Relaxed structures: R-3m RbNdSe2(10-14) on F-43m AlP(110)

3 cells of RbNdSe2(10-14) on 6 of AlP(110), with [20-2-1] along [1-1-1]; the film is strained by +2.7% and +0.9% in the plane and −0.4% along its normal. The learned potential PET-MAD placed the film on the substrate, for up to three pairs of terminations. DFT then relaxed up to 6 Å on each side of the interface, with the rest of the substrate held and the rest of the film rigid, and the same atoms of each slab alone.

The interface (60 Al, 18 Nd, 60 P, 18 Rb and 36 Se atoms), relaxed in r2SCAN+rVV10:
192
Lattice="7.7267 5.4636 0 -7.7267 10.9272 0 0 0 50.4" pbc="T T F"
P -0.005 1.223 6.803
P -3.868 6.686 6.803
P -0.005 6.686 6.803
P 3.858 6.686 6.803
P -3.868 12.15 6.803
P -0.005 12.15 6.803
Al 1.927 2.326 7.41
Al -1.936 7.79 7.41
Al 1.927 7.79 7.41
Al 5.791 7.79 7.41
Al -1.936 13.253 7.41
Al 1.927 13.253 7.41
Al -0.001 0.003 8.825
Al -3.864 5.466 8.825
Al -0.001 5.466 8.825
Al 3.862 5.466 8.825
Al -3.864 10.93 8.825
Al -0.001 10.93 8.825
P -1.934 4.099 8.92
P 1.93 4.099 8.92
P 5.793 4.099 8.92
P -5.797 9.562 8.92
P -1.934 9.562 8.92
P 1.93 9.562 8.92
P 0 1.342 10.818
P -3.863 6.806 10.818
P 0 6.806 10.818
P 3.863 6.806 10.818
P -3.863 12.269 10.818
P 0 12.269 10.818
Al 1.933 2.717 10.857
Al -1.93 8.181 10.857
Al 1.933 8.181 10.857
Al 5.796 8.181 10.857
Al -1.93 13.644 10.857
Al 1.933 13.644 10.857
Al 0 0 12.765
P -1.932 4.098 12.765
P 1.932 4.098 12.765
P 5.795 4.098 12.765
Al -3.863 5.464 12.765
Al 0 5.464 12.765
Al 3.863 5.464 12.765
P -5.795 9.561 12.765
P -1.932 9.561 12.765
P 1.932 9.561 12.765
Al -3.863 10.927 12.765
Al 0 10.927 12.765
P 0 1.366 14.697
Al -1.932 2.732 14.697
Al 1.932 2.732 14.697
P -3.863 6.83 14.697
P 0 6.83 14.697
P 3.863 6.83 14.697
Al -5.795 8.195 14.697
Al -1.932 8.195 14.697
Al 1.932 8.195 14.697
P -3.863 12.293 14.697
P 0 12.293 14.697
Al -1.932 13.659 14.697
Al 0 0 16.628
P -1.932 4.098 16.628
P 1.932 4.098 16.628
P 5.795 4.098 16.628
Al -3.863 5.464 16.628
Al 0 5.464 16.628
Al 3.863 5.464 16.628
P -5.795 9.561 16.628
P -1.932 9.561 16.628
P 1.932 9.561 16.628
Al -3.863 10.927 16.628
Al 0 10.927 16.628
P 0 1.366 18.56
Al -1.932 2.732 18.56
Al 1.932 2.732 18.56
P -3.863 6.83 18.56
P 0 6.83 18.56
P 3.863 6.83 18.56
Al -5.795 8.195 18.56
Al -1.932 8.195 18.56
Al 1.932 8.195 18.56
P -3.863 12.293 18.56
P 0 12.293 18.56
Al -1.932 13.659 18.56
Al -0.005 5.438 20.436
P -1.955 4.107 20.49
P 1.935 4.078 20.512
Al 3.875 5.453 20.465
P -5.782 9.496 20.544
P -1.953 9.549 20.523
P 1.941 9.577 20.484
Al -7.693 10.903 20.501
Al -3.887 10.917 20.475
Al -0.003 10.928 20.485
P -1.913 15.018 20.482
Al -3.876 5.513 20.57
P -0.015 6.925 22.28
P 0.002 1.322 22.447
Al -1.853 2.734 22.423
P 3.887 6.868 22.393
Al 1.95 8.228 22.43
P 0.028 12.301 22.449
P -3.854 12.353 22.385
Al -1.902 13.674 22.438
Al 1.878 2.728 22.488
Al -2.015 8.167 22.484
Al -5.756 8.239 22.61
P -3.892 6.744 22.654
Al 0.002 5.192 23.75
Al 3.861 5.039 23.812
Al -0.005 10.454 23.864
Al -3.847 10.627 23.924
P -1.782 3.949 24.424
Al 7.607 5.456 24.416
P -1.956 14.897 24.412
P 1.865 4.066 24.465
P 1.899 9.327 24.487
P -1.962 9.395 24.516
P -5.821 9.658 24.512
Al 3.908 10.58 24.536
Se -0.534 1.026 26.638
Se -3.493 5.086 27.008
Rb 3.328 6.917 26.982
Nd -0.197 4.046 27.158
Se -0.054 6.981 27.499
Nd -2.983 7.915 27.456
Rb 0.783 10.493 27.453
Rb -1.636 14.034 27.514
Nd -5.545 11.17 27.588
Se 2.591 3.286 27.709
Se -5.843 8.302 27.674
Se -2.669 10.847 27.668
Se -0.467 4.008 30.15
Se -2.908 7.732 30.367
Rb 3.787 9.825 30.448
Rb 6.347 6.11 30.477
Nd -0.028 7.014 30.486
Se -5.603 11.339 30.46
Nd 2.495 3.414 30.561
Nd -2.611 10.715 30.612
Se 2.895 6.404 30.713
Se 0.308 10.014 30.762
Rb 1.276 13.406 30.758
Se -2.273 13.685 30.798
Se 2.475 3.397 33.533
Se -0.1 7.04 33.533
Se -2.676 10.682 33.533
Rb -0.988 3.629 33.725
Nd 2.873 6.364 33.724
Rb -3.563 7.272 33.725
Nd 0.298 10.007 33.724
Rb -6.139 10.914 33.725
Nd -2.278 13.649 33.724
Se 5.847 5.684 33.917
Se 3.271 9.326 33.917
Se 0.695 12.969 33.917
Se 2.845 6.391 36.698
Se 0.269 10.033 36.698
Se -2.306 13.675 36.698
Rb 1.958 2.98 36.889
Nd 5.819 5.715 36.889
Rb -0.618 6.622 36.889
Nd 3.243 9.358 36.889
Rb -3.193 10.265 36.889
Nd 0.668 13 36.889
Se -1.51 3.214 37.082
Se -4.086 6.856 37.082
Se -6.661 10.498 37.082
Se 5.858 5.719 39.942
Se 3.282 9.361 39.942
Se 0.707 13.003 39.942
Nd -1.503 3.246 40.131
Rb 2.407 6.017 40.111
Nd -4.078 6.888 40.131
Rb -0.169 9.66 40.111
Nd -6.654 10.531 40.131
Rb -2.744 13.302 40.111
Se 1.494 2.634 40.21
Se -1.082 6.276 40.21
Se -3.657 9.919 40.21
Nd 1.635 2.733 43.109
Se -1.365 3.344 43.114
Nd -0.94 6.375 43.109
Se -3.94 6.986 43.114
Nd -3.516 10.017 43.109
Se -6.516 10.629 43.114
Rb 5.411 5.405 43.422
Rb 2.835 9.047 43.422
Rb 0.26 12.69 43.422
Se 1.889 5.649 43.484
Se -0.687 9.292 43.484
Se -3.262 12.934 43.484

The strained slab of R-3m RbNdSe2(10-14) alone (18 Nd, 18 Rb and 36 Se atoms), relaxed in r2SCAN+rVV10:
72
Lattice="7.7267 5.4636 0 -7.7267 10.9272 0 0 0 30.24" pbc="T T F"
Se -0.739 1.124 7.049
Se -3.315 4.767 7.049
Rb 3.42 6.797 7.029
Se -5.89 8.409 7.048
Rb 0.845 10.439 7.03
Rb -1.729 14.081 7.034
Se 2.467 3.391 7.402
Nd -0.503 4.023 7.448
Se -0.109 7.034 7.402
Nd -3.079 7.666 7.448
Se -2.684 10.676 7.402
Nd -5.654 11.308 7.448
Se -0.375 4.114 10.276
Se -2.95 7.756 10.276
Se -5.526 11.399 10.276
Nd 2.599 3.485 10.354
Rb 6.399 6.169 10.368
Nd 0.023 7.127 10.354
Rb 3.825 9.811 10.368
Nd -2.553 10.77 10.354
Rb 1.248 13.453 10.367
Se 2.932 6.451 10.537
Se 0.357 10.094 10.537
Se -2.219 13.736 10.538
Se 2.564 3.487 13.344
Se -0.011 7.13 13.344
Se -2.587 10.772 13.344
Rb -0.898 3.719 13.536
Nd 2.963 6.454 13.535
Rb -3.474 7.362 13.536
Nd 0.387 10.097 13.535
Rb -6.049 11.004 13.536
Nd -2.188 13.739 13.535
Se 5.936 5.774 13.728
Se 3.36 9.416 13.728
Se 0.785 13.059 13.728
Se 2.934 6.481 16.509
Se 0.359 10.123 16.509
Se -2.217 13.765 16.509
Rb 2.047 3.07 16.7
Nd 5.908 5.805 16.7
Rb -0.528 6.713 16.7
Nd 3.333 9.448 16.7
Rb -3.104 10.355 16.7
Nd 0.757 13.09 16.7
Se -1.421 3.304 16.893
Se -3.996 6.946 16.893
Se -6.572 10.588 16.893
Se 5.947 5.809 19.753
Se 3.372 9.451 19.753
Se 0.796 13.093 19.753
Nd -1.414 3.336 19.942
Rb 2.496 6.107 19.922
Nd -3.989 6.979 19.942
Rb -0.079 9.75 19.922
Nd -6.565 10.621 19.942
Rb -2.655 13.392 19.922
Se 1.583 2.724 20.021
Se -0.992 6.366 20.021
Se -3.568 10.009 20.021
Nd 1.724 2.823 22.92
Se -1.275 3.434 22.926
Nd -0.851 6.465 22.92
Se -3.851 7.076 22.926
Nd -3.427 10.107 22.92
Se -6.427 10.719 22.926
Rb 5.5 5.495 23.233
Rb 2.925 9.137 23.233
Rb 0.349 12.78 23.233
Se 1.978 5.739 23.295
Se -0.597 9.382 23.295
Se -3.173 13.024 23.295
